Relaxed point defects in Zn2TeSe (R3m)

Each is one defect in a periodic cell, named by the atoms that it adds and removes. Nearby atoms may have rearranged, and its site needn't be the most stable one. Unless it was free, the lattice is the bulk crystal's, which may come from another functional.

One Zn vacancy (Se16Te16Zn31, net moment 0.5 μB), relaxed in r2SCAN+rVV10:
63
Lattice="8.3015 -4.7929 -6.7703 0 9.5857 -6.7703 16.603 9.5857 -6.7703" pbc="T T T"
Zn 22.936 13.242 -17.153
Te 16.603 9.586 -14.504
Te 20.779 9.561 -14.505
Te 18.669 13.214 -14.505
Zn 12.35 4.821 -13.546
Zn 16.603 4.797 -13.519
Zn 20.856 4.821 -13.546
Zn 10.35 8.285 -13.546
Zn 22.856 8.285 -13.546
Zn 14.519 8.382 -13.522
Zn 18.687 8.382 -13.522
Zn 12.456 11.98 -13.519
Zn 16.603 11.992 -13.522
Zn 14.603 15.651 -13.546
Zn 18.603 15.651 -13.546
Se 8.302 4.793 -11.239
Se 12.428 4.792 -11.101
Se 16.603 4.802 -11.085
Se 20.778 4.792 -11.101
Se 10.364 8.367 -11.101
Se 14.529 8.388 -11.096
Se 18.677 8.388 -11.096
Se 12.46 11.978 -11.085
Se 16.603 11.981 -11.096
Se 14.539 15.599 -11.101
Zn 14.51 3.615 -10.377
Zn 18.696 3.615 -10.377
Zn 10.27 3.656 -10.382
Zn 8.302 7.066 -10.382
Zn 12.453 7.19 -10.383
Zn 20.753 7.19 -10.383
Zn 10.386 10.758 -10.377
Zn 12.479 14.384 -10.377
Zn 16.603 14.378 -10.383
Zn 16.603 7.189 -10.29
Zn 14.528 10.784 -10.29
Zn 18.678 10.784 -10.29
Te 8.302 -0.01 -7.737
Te 12.427 -0.025 -7.735
Te 6.222 3.592 -7.729
Te 10.381 3.592 -7.729
Te 14.537 3.629 -7.735
Te 4.142 7.194 -7.737
Te 8.302 7.194 -7.729
Te 12.461 7.194 -7.737
Te 16.603 7.444 -7.691
Te 14.748 10.657 -7.691
Te 6.192 10.775 -7.735
Te 10.411 10.775 -7.735
Zn 4.147 2.394 -6.749
Zn 8.302 2.396 -6.743
Zn 6.226 5.991 -6.743
Zn 10.377 5.991 -6.743
Se 6.239 -1.219 -4.331
Se 4.143 2.392 -4.314
Se 8.302 2.388 -4.309
Se 2.064 6.013 -4.331
Se 6.219 5.995 -4.309
Se 10.384 5.995 -4.309
Zn 6.217 1.172 -3.606
Zn 4.124 4.798 -3.606
Zn 8.302 4.793 -3.596
Te 1.855 1.071 -0.921

As in place of one Se atom (AsSe24Te25Zn50, charge -1), relaxed in r2SCAN+rVV10:
100
Lattice="-10.3769 -5.9911 6.7703 0 11.9822 6.7703 -10.3769 5.9911 -6.7703" pbc="T T T"
Zn -10.376 5.99 -6.691
As -10.38 5.99 -4.334
Zn -8.404 4.848 -3.625
Zn -12.36 4.851 -3.621
Zn -10.381 8.276 -3.629
Te -18.694 1.19 -0.987
Te -14.54 1.201 -0.956
Te -10.374 1.214 -0.957
Te -6.219 1.201 -0.954
Te -2.064 1.19 -0.982
Te -16.609 4.784 -0.957
Te -12.46 4.789 -0.959
Te -8.29 4.79 -0.965
Te -4.149 4.784 -0.955
Te -14.515 8.385 -0.956
Te -10.375 8.403 -0.965
Te -6.238 8.382 -0.96
Te -12.447 11.991 -0.953
Te -8.309 11.991 -0.955
Te -10.377 15.592 -0.984
Zn -16.624 0.016 0.027
Zn -12.452 0.013 0.002
Zn -8.3 0.01 0.004
Zn -4.133 0.014 0.027
Zn -18.676 3.569 0.025
Zn -14.518 3.601 0.016
Zn -10.374 3.623 0.002
Zn -6.236 3.601 0.016
Zn -2.079 3.569 0.023
Zn -16.593 7.185 0.002
Zn -12.426 7.179 0.001
Zn -8.324 7.178 0.001
Zn -4.16 7.184 0.004
Zn -14.519 10.782 0.005
Zn -10.377 10.774 0.017
Zn -6.236 10.78 0.003
Zn -12.431 14.389 0.027
Zn -8.325 14.389 0.024
Se -12.449 0 2.444
Se -8.309 -0.003 2.447
Se -16.603 7.195 2.445
Se -12.454 7.195 2.45
Se -8.298 7.193 2.45
Se -4.153 7.197 2.446
Se -14.535 10.783 2.447
Se -6.222 10.781 2.446
Se -16.599 -0.008 2.464
Se -4.159 -0.007 2.459
Se -18.686 3.602 2.462
Se -14.535 3.592 2.46
Se -10.375 3.592 2.451
Se -6.217 3.59 2.46
Se -2.076 3.608 2.457
Se -10.378 10.796 2.461
Se -12.463 14.38 2.459
Se -8.292 14.377 2.461
Zn -14.536 -1.189 3.182
Zn -10.381 -1.201 3.187
Zn -6.222 -1.191 3.181
Zn -16.62 2.387 3.171
Zn -12.455 2.398 3.177
Zn -8.298 2.396 3.176
Zn -4.134 2.387 3.176
Zn -18.676 5.98 3.182
Zn -14.529 5.99 3.177
Zn -10.377 5.992 3.167
Zn -6.226 5.989 3.175
Zn -2.081 5.983 3.184
Zn -16.608 9.586 3.187
Zn -12.452 9.591 3.177
Zn -8.305 9.589 3.176
Zn -4.15 9.587 3.192
Zn -14.519 13.183 3.181
Zn -10.379 13.202 3.175
Zn -6.238 13.181 3.183
Te -10.376 -1.216 5.815
Te -12.453 2.394 5.81
Te -8.302 2.393 5.809
Te -14.531 5.995 5.81
Te -10.376 5.993 5.803
Te -6.225 5.994 5.808
Te -16.62 9.599 5.815
Te -12.457 9.59 5.809
Te -8.3 9.588 5.809
Te -4.14 9.595 5.819
Zn -10.377 1.183 6.772
Zn -12.454 4.793 6.774
Zn -8.3 4.791 6.773
Zn -14.542 8.397 6.773
Zn -10.378 8.391 6.773
Zn -6.216 8.395 6.773
Se -10.377 1.185 9.209
Se -12.452 4.795 9.211
Se -8.308 4.793 9.211
Se -14.541 8.396 9.21
Se -10.382 8.385 9.211
Se -6.219 8.394 9.21
Zn -10.381 3.579 9.947
Zn -12.469 7.196 9.949
Zn -8.295 7.195 9.942

Li in place of one Zn atom (LiSe25Te25Zn49, charge -1), relaxed in r2SCAN+rVV10:
100
Lattice="-10.3769 -5.9911 6.7703 0 11.9822 6.7703 -10.3769 5.9911 -6.7703" pbc="T T T"
Zn -10.377 5.988 -6.755
Se -10.381 5.987 -4.319
Zn -12.458 4.787 -3.578
Zn -8.308 4.786 -3.576
Zn -10.383 8.382 -3.577
Te -18.676 1.198 -0.951
Te -14.527 1.199 -0.951
Te -10.377 1.181 -0.972
Te -6.23 1.201 -0.95
Te -2.079 1.199 -0.951
Te -16.6 4.791 -0.95
Te -12.444 4.794 -0.951
Te -14.538 8.391 -0.97
Te -10.38 8.37 -0.95
Te -6.214 8.393 -0.972
Te -12.45 11.975 -0.95
Te -10.377 15.571 -0.951
Te -8.316 4.795 -0.949
Te -4.158 4.792 -0.95
Te -8.304 11.973 -0.95
Zn -16.6 -0.005 0.018
Zn -4.155 -0.003 0.017
Zn -18.679 3.596 0.018
Zn -14.519 3.597 0.024
Zn -10.381 3.56 0.042
Zn -6.239 3.599 0.024
Zn -2.077 3.598 0.017
Zn -12.479 7.195 0.042
Zn -8.276 7.201 0.032
Zn -10.378 10.765 0.022
Zn -12.456 14.373 0.016
Zn -8.298 14.372 0.017
Se -10.379 3.512 2.445
Se -12.518 7.218 2.445
Se -8.228 7.225 2.439
Se -16.607 -0.005 2.456
Se -12.462 -0.027 2.452
Se -8.294 -0.025 2.451
Se -4.154 -0.002 2.454
Se -18.683 3.592 2.455
Se -14.521 3.594 2.456
Se -6.235 3.598 2.457
Se -2.076 3.595 2.454
Se -16.625 7.189 2.455
Se -4.123 7.194 2.453
Se -14.541 10.797 2.453
Se -10.376 10.769 2.455
Se -6.207 10.802 2.453
Se -12.455 14.374 2.454
Se -8.301 14.374 2.454
Li -10.367 5.987 3.051
Zn -14.53 -1.206 3.185
Zn -10.377 -1.203 3.183
Zn -6.228 -1.207 3.184
Zn -16.59 2.402 3.176
Zn -12.424 2.375 3.168
Zn -8.334 2.379 3.167
Zn -4.167 2.403 3.177
Zn -18.683 5.991 3.185
Zn -14.525 6.016 3.169
Zn -6.222 6.023 3.16
Zn -2.068 5.993 3.186
Zn -16.604 9.584 3.184
Zn -12.477 9.554 3.163
Zn -8.269 9.564 3.155
Zn -4.145 9.587 3.184
Zn -14.535 13.178 3.183
Zn -10.378 13.157 3.174
Zn -6.22 13.182 3.185
Te -10.378 -1.193 5.821
Te -12.448 2.407 5.812
Te -8.303 2.407 5.812
Te -14.515 5.985 5.813
Te -10.376 5.989 5.759
Te -6.236 5.984 5.808
Te -16.598 9.579 5.823
Te -12.442 9.573 5.809
Te -8.31 9.574 5.805
Te -4.156 9.581 5.822
Zn -14.514 1.208 6.784
Zn -10.375 1.212 6.784
Zn -6.238 1.207 6.785
Zn -16.586 4.796 6.784
Zn -12.4 4.819 6.78
Zn -8.35 4.821 6.779
Zn -4.167 4.795 6.784
Zn -10.375 8.327 6.779
Zn -14.513 8.377 6.784
Zn -6.24 8.376 6.78
Zn -12.449 11.96 6.781
Zn -8.305 11.958 6.781
Se -10.375 1.199 9.227
Se -12.45 4.792 9.229
Se -8.297 4.79 9.229
Se -14.525 8.385 9.227
Se -10.375 8.388 9.229
Se -6.228 8.384 9.224
Zn -10.374 3.599 9.952
Zn -12.446 7.186 9.951
Zn -8.306 7.184 9.951

P in place of one Se atom (PSe24Te25Zn50, charge -1), relaxed in r2SCAN+rVV10:
100
Lattice="-10.3769 -5.9911 6.7703 0 11.9822 6.7703 -10.3769 5.9911 -6.7703" pbc="T T T"
Zn -10.377 5.989 -6.619
P -10.374 5.992 -4.338
Zn -12.29 4.888 -3.645
Zn -8.458 4.886 -3.646
Zn -10.381 8.204 -3.642
Te -18.706 1.182 -0.967
Te -14.536 1.2 -0.958
Te -10.377 1.214 -0.963
Te -6.219 1.2 -0.957
Te -2.051 1.186 -0.967
Te -16.607 4.785 -0.958
Te -12.458 4.789 -0.979
Te -8.297 4.791 -0.979
Te -4.148 4.786 -0.959
Te -14.514 8.383 -0.962
Te -10.377 8.394 -0.975
Te -6.237 8.382 -0.965
Te -12.448 11.991 -0.957
Te -8.308 11.99 -0.959
Te -10.375 15.604 -0.967
Zn -16.622 0.017 0.023
Zn -12.452 0.011 0.001
Zn -8.302 0.009 0.001
Zn -4.131 0.016 0.023
Zn -18.673 3.568 0.022
Zn -14.513 3.603 0.004
Zn -10.377 3.625 -0.002
Zn -6.239 3.603 0.004
Zn -2.08 3.57 0.022
Zn -16.593 7.184 0.001
Zn -12.427 7.173 -0.002
Zn -8.324 7.175 -0.003
Zn -4.159 7.183 0.001
Zn -14.519 10.781 0.001
Zn -10.377 10.769 0.005
Zn -6.235 10.78 0
Zn -12.428 14.388 0.024
Zn -8.325 14.387 0.023
Se -12.454 -0.003 2.444
Se -8.301 -0.004 2.444
Se -14.532 3.592 2.449
Se -10.376 3.591 2.446
Se -6.22 3.591 2.448
Se -16.608 7.19 2.444
Se -12.455 7.193 2.446
Se -8.298 7.192 2.445
Se -4.147 7.191 2.444
Se -14.532 10.788 2.445
Se -10.377 10.791 2.449
Se -6.223 10.788 2.444
Se -16.614 -0.007 2.458
Se -4.136 -0.011 2.458
Se -18.697 3.584 2.459
Se -2.063 3.589 2.457
Se -12.454 14.399 2.459
Se -8.302 14.398 2.459
Zn -14.547 -1.19 3.179
Zn -10.379 -1.199 3.186
Zn -6.209 -1.191 3.18
Zn -16.62 2.387 3.163
Zn -12.456 2.396 3.171
Zn -8.298 2.396 3.172
Zn -4.134 2.386 3.166
Zn -18.681 5.969 3.178
Zn -14.529 5.988 3.171
Zn -10.377 5.991 3.162
Zn -6.225 5.988 3.171
Zn -2.074 5.971 3.18
Zn -16.605 9.585 3.186
Zn -12.452 9.589 3.172
Zn -8.304 9.589 3.171
Zn -4.151 9.586 3.188
Zn -14.512 13.192 3.18
Zn -10.378 13.2 3.165
Zn -6.244 13.192 3.18
Te -10.376 -1.214 5.815
Te -12.453 2.394 5.806
Te -8.301 2.393 5.807
Te -14.53 5.993 5.805
Te -10.376 5.992 5.799
Te -6.225 5.993 5.806
Te -16.617 9.595 5.815
Te -12.456 9.588 5.807
Te -8.3 9.587 5.806
Te -4.14 9.593 5.818
Zn -10.377 1.185 6.774
Zn -12.454 4.792 6.772
Zn -8.3 4.791 6.773
Zn -14.539 8.394 6.774
Zn -10.377 8.389 6.773
Zn -6.217 8.393 6.775
Se -10.377 1.192 9.213
Se -12.451 4.794 9.211
Se -8.305 4.793 9.212
Se -14.534 8.39 9.213
Se -10.379 8.385 9.212
Se -6.223 8.39 9.214
Zn -10.379 3.586 9.963
Zn -12.461 7.192 9.963
Zn -8.298 7.192 9.963

Ag in place of one Zn atom (AgSe12Te12Zn23, charge -1), relaxed in r2SCAN+rVV10:
48
Lattice="-8.3015 2.3964 -6.7703 -2.0754 -8.3875 -6.7703 -10.3769 1.1982 6.7703" pbc="T T T"
Zn -10.358 -5.977 -13.493
Se -10.406 -6.017 -11.053
Zn -10.38 -3.622 -10.34
Te -14.551 -3.595 -7.765
Te -6.198 -3.575 -7.752
Te -4.141 -7.192 -7.72
Te -10.376 -3.603 -7.711
Te -8.297 0.011 -7.72
Zn -12.493 -4.779 -6.755
Zn -8.264 -4.776 -6.771
Zn -10.37 -1.199 -6.762
Zn -16.635 -4.77 -6.736
Se -12.583 -4.731 -4.353
Se -8.182 -4.725 -4.375
Se -16.63 -4.794 -4.292
Se -4.112 -4.786 -4.326
Se -18.691 -1.231 -4.291
Se -14.523 -1.203 -4.346
Se -10.381 -1.203 -4.32
Se -6.196 -1.177 -4.326
Se -12.462 2.398 -4.319
Ag -10.391 -6.01 -3.674
Zn -14.546 -5.97 -3.597
Zn -6.215 -5.959 -3.628
Zn -16.588 -2.394 -3.606
Zn -12.476 -2.414 -3.604
Zn -8.269 -2.4 -3.636
Zn -4.131 -2.392 -3.599
Zn -14.55 1.176 -3.613
Zn -10.414 1.18 -3.57
Zn -6.24 1.199 -3.569
Te -12.426 -2.398 -0.955
Te -8.311 -2.424 -1.002
Te -4.143 -2.39 -0.96
Te -14.514 1.218 -0.964
Te -10.387 -5.997 -0.91
Te -10.369 1.197 -0.936
Te -6.235 1.198 -0.938
Zn -14.516 -3.588 -0.002
Zn -10.368 -3.635 0.036
Zn -6.233 -3.6 -0.019
Zn -8.306 -0.056 0.013
Zn -16.588 0.012 0
Zn -12.457 -0.002 0.019
Zn -4.149 0.008 0.011
Se -8.31 -0.155 2.414
Se -12.44 0.002 2.462
Zn -10.365 -1.238 3.174

Ag in place of one Zn atom (AgSe12Te12Zn23, charge +1), loosely relaxed in r2SCAN+rVV10:
48
Lattice="-8.3015 2.3964 -6.7703 -2.0754 -8.3875 -6.7703 -10.3769 1.1982 6.7703" pbc="T T T"
Se -10.341 -5.972 -10.923
Zn -10.374 -3.588 -10.355
Te -4.169 -7.13 -7.812
Te -14.537 -3.579 -7.763
Te -6.231 -3.596 -7.755
Te -8.26 -0.046 -7.815
Te -10.378 -3.54 -7.719
Zn -16.643 -4.812 -6.781
Zn -12.473 -4.793 -6.773
Zn -8.326 -4.805 -6.798
Zn -4.187 -4.794 -6.775
Zn -14.53 -1.202 -6.754
Zn -6.247 -1.225 -6.776
Zn -10.376 -1.161 -6.734
Ag -8.312 2.39 -6.706
Se -16.628 -4.78 -4.36
Se -8.298 -4.792 -4.356
Se -18.675 -1.222 -4.359
Se -12.467 -4.785 -4.344
Se -4.142 -4.788 -4.337
Se -14.517 -1.192 -4.33
Se -10.361 -1.171 -4.312
Se -6.22 -1.198 -4.339
Se -12.423 2.396 -4.309
Zn -10.39 -5.998 -3.694
Zn -14.57 -5.977 -3.648
Zn -6.223 -5.983 -3.64
Zn -16.605 -2.4 -3.618
Zn -12.443 -2.395 -3.621
Zn -8.292 -2.4 -3.639
Zn -4.151 -2.398 -3.629
Zn -14.519 1.204 -3.617
Zn -10.346 1.215 -3.578
Zn -6.224 1.189 -3.579
Te -10.342 -5.975 -1.058
Te -12.452 -2.4 -0.981
Te -8.291 -2.42 -0.991
Te -4.127 -2.381 -0.979
Te -14.526 1.195 -0.979
Te -10.369 1.201 -0.949
Te -6.183 1.171 -0.946
Zn -10.412 -3.624 -0.008
Zn -12.468 -0.014 0.014
Zn -8.311 -0.023 -0.008
Zn -4.12 -0.013 0.039
Se -12.453 0 2.438
Se -8.296 -0.015 2.423
Zn -10.383 -1.235 3.12

Ag in place of one Zn atom (AgSe12Te12Zn23, atomic moments summing to 0.7 μB), loosely relaxed in r2SCAN+rVV10:
48
Lattice="-8.3015 2.3964 -6.7703 -2.0754 -8.3875 -6.7703 -10.3769 1.1982 6.7703" pbc="T T T"
Ag -10.38 -5.995 -13.437
Se -10.367 -5.987 -10.884
Zn -10.383 -3.597 -10.321
Te -4.174 -7.139 -7.787
Te -8.271 -0.046 -7.791
Te -14.533 -3.582 -7.743
Te -10.384 -3.55 -7.69
Te -6.227 -3.593 -7.749
Zn -16.624 -4.806 -6.781
Zn -12.466 -4.79 -6.759
Zn -8.309 -4.792 -6.786
Zn -4.178 -4.794 -6.772
Zn -14.526 -1.197 -6.752
Zn -6.241 -1.217 -6.77
Zn -10.363 -1.158 -6.736
Se -16.633 -4.789 -4.35
Se -12.465 -4.79 -4.326
Se -8.296 -4.788 -4.342
Se -4.146 -4.793 -4.324
Se -18.692 -1.227 -4.35
Se -14.527 -1.197 -4.319
Se -10.372 -1.177 -4.301
Se -6.228 -1.199 -4.325
Se -12.431 2.395 -4.3
Zn -10.381 -5.999 -3.655
Zn -14.567 -5.981 -3.615
Zn -6.223 -5.984 -3.614
Zn -16.616 -2.405 -3.61
Zn -12.449 -2.397 -3.602
Zn -8.3 -2.395 -3.612
Zn -4.161 -2.402 -3.603
Zn -14.522 1.204 -3.602
Zn -6.232 1.188 -3.557
Zn -10.366 1.205 -3.534
Te -10.331 -5.969 -1.039
Te -12.462 -2.395 -0.968
Te -8.295 -2.409 -0.971
Te -4.14 -2.383 -0.959
Te -14.528 1.189 -0.967
Te -10.391 1.19 -0.91
Te -6.196 1.179 -0.924
Zn -10.403 -3.611 -0.011
Zn -12.475 -0.016 0.033
Zn -8.303 -0.011 0.009
Zn -4.115 0.003 0.035
Se -8.304 -0.017 2.443
Se -12.463 -0.006 2.46
Zn -10.389 -1.24 3.152

Sn in place of one Se atom (Se11SnTe12Zn24, charge +2, atomic moments summing to 1.2 μB), relaxed in r2SCAN+rVV10:
48
Lattice="-8.3015 2.3964 -6.7703 -2.0754 -8.3875 -6.7703 -10.3769 1.1982 6.7703" pbc="T T T"
Sn -10.406 -6.009 -10.932
Zn -10.366 -3.301 -10.365
Te -10.379 -3.626 -7.754
Te -4.195 -7.131 -7.678
Te -14.518 -3.578 -7.726
Te -6.226 -3.592 -7.73
Te -8.279 -0.064 -7.683
Zn -12.474 -4.797 -6.761
Zn -8.293 -4.783 -6.752
Zn -14.525 -1.193 -6.751
Zn -10.423 -1.206 -6.777
Zn -16.554 -4.816 -6.748
Se -16.519 -4.778 -4.31
Se -12.435 -4.816 -4.317
Se -8.305 -4.801 -4.318
Se -4.19 -4.748 -4.313
Se -10.413 -1.297 -4.346
Se -6.209 -1.255 -4.314
Se -14.53 -1.196 -4.322
Se -18.624 -1.133 -4.312
Se -12.546 2.408 -4.342
Zn -14.473 -6.007 -3.584
Zn -10.364 -5.986 -3.596
Zn -6.244 -5.992 -3.569
Zn -16.579 -2.382 -3.584
Zn -12.507 -2.439 -3.591
Zn -8.307 -2.424 -3.57
Zn -4.124 -2.382 -3.591
Zn -10.659 1.023 -3.619
Zn -5.961 1.054 -3.584
Zn -14.591 1.18 -3.6
Te -12.44 -2.38 -0.963
Te -8.285 -2.395 -0.957
Te -4.153 -2.387 -0.972
Te -14.511 1.208 -0.97
Te -10.367 1.213 -1.008
Te -6.261 1.218 -0.979
Te -10.321 -5.957 -0.905
Zn -14.514 -3.521 0.036
Zn -10.375 -3.538 0.021
Zn -16.535 -0.021 0.032
Zn -12.462 0 0.008
Zn -8.326 -0.012 0
Zn -4.181 -0.021 -0.001
Se -8.315 0.029 2.445
Se -12.427 0.016 2.453
Zn -10.364 -1.145 3.18
Zn -10.38 1.2 6.395

Sn in place of one Se atom (Se11SnTe12Zn24, charge +1, atomic moments summing to 0.6 μB), relaxed in r2SCAN+rVV10:
48
Lattice="-8.3015 2.3964 -6.7703 -2.0754 -8.3875 -6.7703 -10.3769 1.1982 6.7703" pbc="T T T"
Sn -10.357 -5.979 -10.984
Zn -10.46 -3.442 -10.453
Te -10.366 -3.594 -7.77
Te -4.19 -7.13 -7.679
Te -14.507 -3.581 -7.717
Te -6.234 -3.598 -7.745
Te -8.275 -0.056 -7.679
Zn -12.429 -4.777 -6.764
Zn -8.31 -4.8 -6.768
Zn -14.518 -1.19 -6.752
Zn -16.545 -4.814 -6.728
Zn -10.408 -1.219 -6.743
Se -16.554 -4.805 -4.3
Se -12.436 -4.811 -4.313
Se -8.308 -4.804 -4.323
Se -4.222 -4.705 -4.31
Se -10.408 -1.277 -4.312
Se -6.192 -1.305 -4.315
Se -14.538 -1.204 -4.315
Se -18.667 -1.147 -4.298
Se -12.53 2.404 -4.313
Zn -6.135 1.048 -3.688
Zn -14.499 -5.984 -3.585
Zn -10.361 -5.985 -3.598
Zn -6.241 -5.984 -3.569
Zn -16.615 -2.4 -3.6
Zn -12.498 -2.433 -3.584
Zn -8.301 -2.425 -3.569
Zn -4.116 -2.372 -3.576
Zn -10.589 1.068 -3.604
Zn -14.582 1.18 -3.593
Te -12.442 -2.379 -0.951
Te -14.507 1.204 -0.959
Te -10.343 1.223 -0.985
Te -6.227 1.207 -1.006
Te -10.307 -5.949 -0.912
Te -8.284 -2.386 -0.946
Te -4.135 -2.38 -0.948
Zn -14.527 -3.519 0.04
Zn -10.372 -3.534 0.046
Zn -16.537 -0.033 0.033
Zn -12.438 0.011 0.016
Zn -8.282 0.014 0.002
Zn -4.188 -0.006 0.026
Se -12.416 0.025 2.463
Se -8.31 0.024 2.452
Zn -10.361 -1.172 3.184
Zn -10.368 1.211 6.375

Sn in place of one Se atom (Se24SnTe25Zn50, charge -2), relaxed in r2SCAN+rVV10:
100
Lattice="-10.3769 -5.9911 6.7703 0 11.9822 6.7703 -10.3769 5.9911 -6.7703" pbc="T T T"
Sn -10.388 5.984 -4.345
Zn -12.469 4.804 -3.606
Zn -8.299 4.804 -3.622
Zn -10.374 8.379 -3.608
Te -18.675 1.2 -1.03
Te -14.539 1.202 -0.959
Te -6.222 1.196 -0.959
Te -2.104 1.198 -1.029
Te -16.613 4.781 -0.956
Te -4.144 4.78 -0.955
Te -14.512 8.366 -0.951
Te -12.456 11.993 -0.955
Te -8.309 11.995 -0.954
Te -10.391 15.551 -1.034
Te -10.389 1.224 -0.95
Te -12.505 4.766 -0.915
Te -8.262 4.765 -0.919
Te -10.383 8.443 -0.912
Te -6.248 8.376 -0.944
Zn -16.633 0.022 0.028
Zn -12.459 0.018 0.008
Zn -8.309 0.018 0.003
Zn -4.138 0.014 0.04
Zn -18.68 3.555 0.03
Zn -10.381 3.638 0.004
Zn -2.085 3.55 0.036
Zn -16.59 7.176 0.009
Zn -12.417 7.165 0.006
Zn -8.345 7.165 0.004
Zn -4.17 7.176 0.006
Zn -14.516 10.768 0.005
Zn -6.247 10.774 0.006
Zn -12.435 14.389 0.043
Zn -8.342 14.393 0.034
Zn -14.538 3.59 0.064
Zn -6.221 3.59 0.06
Zn -10.381 10.796 0.065
Se -8.339 0.001 2.445
Se -4.176 7.209 2.448
Se -14.545 10.757 2.447
Se -6.225 10.755 2.447
Se -16.529 0.006 2.459
Se -12.432 0.007 2.451
Se -4.245 0.002 2.464
Se -18.645 3.649 2.461
Se -14.541 3.59 2.502
Se -10.377 3.596 2.46
Se -6.226 3.588 2.498
Se -2.119 3.652 2.462
Se -16.591 7.205 2.452
Se -12.453 7.192 2.463
Se -8.307 7.188 2.459
Se -10.383 10.798 2.503
Se -12.495 14.32 2.467
Se -8.273 14.315 2.461
Zn -14.511 -1.183 3.178
Zn -10.388 -1.212 3.182
Zn -6.267 -1.192 3.172
Zn -16.63 2.382 3.187
Zn -12.453 2.401 3.188
Zn -8.307 2.395 3.19
Zn -4.133 2.384 3.183
Zn -18.658 5.994 3.177
Zn -14.526 5.992 3.189
Zn -10.38 5.992 3.17
Zn -6.234 5.989 3.187
Zn -2.112 5.996 3.173
Zn -16.619 9.585 3.182
Zn -12.457 9.585 3.189
Zn -8.31 9.582 3.186
Zn -4.151 9.588 3.182
Zn -14.535 13.149 3.169
Zn -6.241 13.149 3.17
Zn -10.382 13.212 3.183
Te -10.387 -1.238 5.803
Te -12.456 2.383 5.82
Te -8.305 2.381 5.821
Te -14.543 5.998 5.819
Te -10.386 5.988 5.805
Te -6.223 5.991 5.819
Te -16.642 9.603 5.805
Te -12.472 9.592 5.82
Te -8.303 9.59 5.819
Te -4.133 9.6 5.806
Zn -10.382 1.152 6.758
Zn -12.465 4.787 6.773
Zn -8.304 4.786 6.768
Zn -14.572 8.408 6.762
Zn -10.386 8.391 6.768
Zn -6.205 8.401 6.762
Se -10.383 1.154 9.184
Se -12.455 4.792 9.203
Se -8.317 4.785 9.198
Se -14.566 8.405 9.189
Se -10.392 8.381 9.198
Se -6.219 8.393 9.189
Zn -10.387 3.539 9.918
Zn -12.504 7.207 9.923
Zn -8.29 7.196 9.915
Zn -10.385 5.98 13.488

Sn in place of one Se atom (Se24SnTe25Zn50), relaxed in r2SCAN+rVV10:
100
Lattice="-10.3769 -5.9911 6.7703 0 11.9822 6.7703 -10.3769 5.9911 -6.7703" pbc="T T T"
Sn -10.379 5.983 -4.243
Zn -10.375 8.501 -3.762
Zn -12.549 4.739 -3.735
Zn -8.202 4.738 -3.748
Te -14.509 1.201 -0.965
Te -10.372 1.203 -0.976
Te -6.227 1.2 -0.965
Te -16.59 4.808 -0.966
Te -12.464 4.786 -1.027
Te -8.295 4.788 -1.032
Te -4.157 4.801 -0.966
Te -14.52 8.389 -0.976
Te -10.377 8.392 -1.045
Te -6.225 8.388 -0.971
Te -12.451 11.978 -0.966
Te -8.298 11.973 -0.967
Te -2.137 1.244 -0.931
Te -18.586 1.253 -0.934
Te -10.369 15.504 -0.916
Zn -12.435 0 0.001
Zn -8.306 0.001 -0.001
Zn -4.201 -0.022 0.049
Zn -14.512 3.602 0.005
Zn -10.378 3.614 -0.041
Zn -6.247 3.606 -0.002
Zn -18.665 3.668 0.049
Zn -2.082 3.662 0.046
Zn -12.432 7.177 -0.042
Zn -8.318 7.179 -0.04
Zn -10.375 10.759 -0.004
Zn -16.533 -0.027 0.053
Zn -12.499 14.342 0.051
Zn -8.244 14.338 0.052
Se -12.416 0.013 2.439
Se -8.332 0.012 2.438
Se -14.506 3.608 2.442
Se -10.371 3.608 2.408
Se -6.244 3.61 2.437
Se -16.574 7.213 2.439
Se -12.437 7.189 2.408
Se -8.308 7.187 2.408
Se -4.166 7.218 2.438
Se -14.533 10.753 2.438
Se -10.373 10.764 2.435
Se -6.209 10.755 2.437
Se -16.488 0.003 2.464
Se -4.256 0.007 2.461
Se -18.618 3.689 2.46
Se -2.132 3.698 2.457
Se -12.499 14.287 2.463
Se -8.236 14.279 2.463
Zn -10.375 5.992 3.15
Zn -14.457 -1.198 3.179
Zn -10.374 -1.19 3.182
Zn -6.286 -1.188 3.177
Zn -16.578 2.409 3.174
Zn -12.433 2.412 3.163
Zn -8.312 2.411 3.164
Zn -4.168 2.411 3.169
Zn -18.641 6.047 3.175
Zn -14.504 6 3.163
Zn -6.236 6 3.155
Zn -2.1 6.054 3.177
Zn -16.593 9.583 3.179
Zn -12.445 9.57 3.165
Zn -8.299 9.574 3.155
Zn -4.15 9.585 3.181
Zn -14.549 13.123 3.177
Zn -6.182 13.125 3.178
Zn -10.371 13.161 3.17
Te -10.374 -1.19 5.813
Te -12.446 2.401 5.801
Te -8.299 2.403 5.802
Te -14.521 5.994 5.802
Te -10.371 5.995 5.797
Te -6.224 5.993 5.798
Te -16.598 9.586 5.811
Te -12.446 9.585 5.802
Te -8.299 9.588 5.797
Te -4.146 9.588 5.81
Zn -14.527 1.207 6.77
Zn -10.372 1.213 6.778
Zn -6.217 1.212 6.771
Zn -16.594 4.787 6.77
Zn -12.444 4.797 6.773
Zn -8.298 4.798 6.777
Zn -4.152 4.786 6.769
Zn -14.515 8.385 6.775
Zn -10.37 8.388 6.776
Zn -6.229 8.385 6.769
Se -10.369 1.218 9.221
Se -12.44 4.799 9.227
Se -8.299 4.802 9.23
Se -14.508 8.385 9.217
Se -10.367 8.387 9.229
Se -6.226 8.388 9.214
Zn -10.37 3.6 9.942
Zn -12.447 7.193 9.931
Zn -8.279 7.202 9.934
Zn -10.354 6.01 13.055
